Relaxed surfaces of CdSbInTe (R3m)

Miller indices refer to the conventional cell with roughly a = 4.6 Å, c = 22.4 Å. A slab's termination, or an adsorbate's site, needn't be the most stable one. Unless it was free, the lattice is the bulk crystal's, which may come from another functional.

A (0001) slab (2 Cd, 2 In, 2 Sb and 2 Te atoms), relaxed in r2SCAN+rVV10 with the first 4 atoms held:
8
Lattice="4.6714 0 0 -2.3357 4.0456 0 0 0 26.2226" pbc="T T F"
In 2.336 1.349 10.387
Te 0 2.697 11.599
Cd 0 2.697 14.624
Sb 0 0 15.079
Cd 0 0 7.524
Sb 2.336 1.349 7.592
In 0 0 17.855
Te 2.336 1.349 19.041

A (11-20) slab (7 Cd, 7 In, 7 Sb and 7 Te atoms), relaxed in r2SCAN+rVV10:
28
Lattice="7.9081 0 0 -2.7595 7.6061 0 0 0 28.3943" pbc="T T F"
Sb -0.3 2.901 6.622
Te 2.46 6.634 7.417
Cd -0.085 0.437 7.772
In 1.956 3.886 7.807
Cd -1.153 3.647 9.218
Sb -1.658 6.388 9.551
In 0.885 7.411 9.635
Te 3.862 2.752 9.667
Cd 0.185 0.012 11.841
Sb -0.372 2.719 11.76
In 2.214 3.643 11.947
Te 2.486 6.569 11.954
Te 3.823 2.735 14.197
Cd -1.231 3.769 14.197
Sb -1.745 6.484 14.197
In 0.835 7.38 14.197
In 2.214 3.643 16.447
Te 2.486 6.569 16.44
Cd 0.185 0.012 16.554
Sb -0.372 2.719 16.634
Te 3.862 2.752 18.727
Sb -1.658 6.388 18.843
In 0.885 7.411 18.759
Cd -1.153 3.647 19.176
Cd -0.085 0.437 20.623
In 1.956 3.886 20.587
Te 2.46 6.634 20.977
Sb -0.3 2.901 21.772

A (11-23) slab (7 Cd, 7 In, 7 Sb and 7 Te atoms), relaxed in r2SCAN+rVV10 with the first 12 atoms held:
28
Lattice="7.9081 0 0 1.3798 7.9727 0 0 0 29.0714" pbc="T T F"
Cd 6.658 0.216 11.647
Sb 7.545 2.8 11.783
In 2.215 2.354 12.605
Te 3.814 4.814 12.968
Cd 6.658 4.322 13.875
Sb 7.545 6.906 14.011
In 2.215 6.46 14.833
Te 2.434 0.947 15.196
Cd 5.278 0.455 16.103
Sb 6.166 3.039 16.24
In 0.835 2.593 17.061
Te 2.434 5.053 17.425
Sb 1.142 2.757 6.815
Cd 0.326 0.444 7.914
In 3.18 2.565 8.621
Te 5.071 4.624 8.592
Cd 7.861 3.799 9.207
Sb 8.808 6.48 9.581
In 3.526 6.173 10.432
Te 3.735 0.693 10.75
Cd 5.166 4.397 18.512
Sb 6.149 7.063 18.463
In 8.749 6.671 19.297
Te 1.116 1.123 19.518
Cd 4.175 1.24 20.026
In 7.438 3.222 20.877
Sb 4.716 3.627 21.205
Te 1.507 5.094 21.49

A (01-18) slab (7 Cd, 7 In, 7 Sb and 7 Te atoms), relaxed in r2SCAN+rVV10 with the first 16 atoms held:
28
Lattice="4.6714 0 0 0 13.1015 0 0 0 30.6438" pbc="T T F"
In 2.336 2.779 11.743
Sb 0 10.993 11.781
Te 0 4.577 11.976
Cd 2.336 9.625 12.172
In 0 12.549 14.039
Sb 2.336 7.662 14.077
Te 2.336 1.246 14.272
Cd 0 6.294 14.467
In 2.336 9.218 16.334
Sb 0 4.331 16.372
Te 0 11.016 16.567
Cd 2.336 2.962 16.763
In 0 5.887 18.63
Sb 2.336 0.999 18.668
Te 2.336 7.685 18.863
Cd 0 12.733 19.058
Sb 0 5.016 7.016
Cd 2.336 3.727 7.84
Sb 2.336 1.363 9.356
In 0 6.28 9.469
Te 2.336 7.894 9.822
Cd 0 0.112 10.148
Cd 2.336 10.243 20.215
In 2.336 2.918 20.689
Te 0 4.59 21.161
Sb 0 10.699 21.504
In 0 0.257 22.205
Te 2.336 1.542 23.236
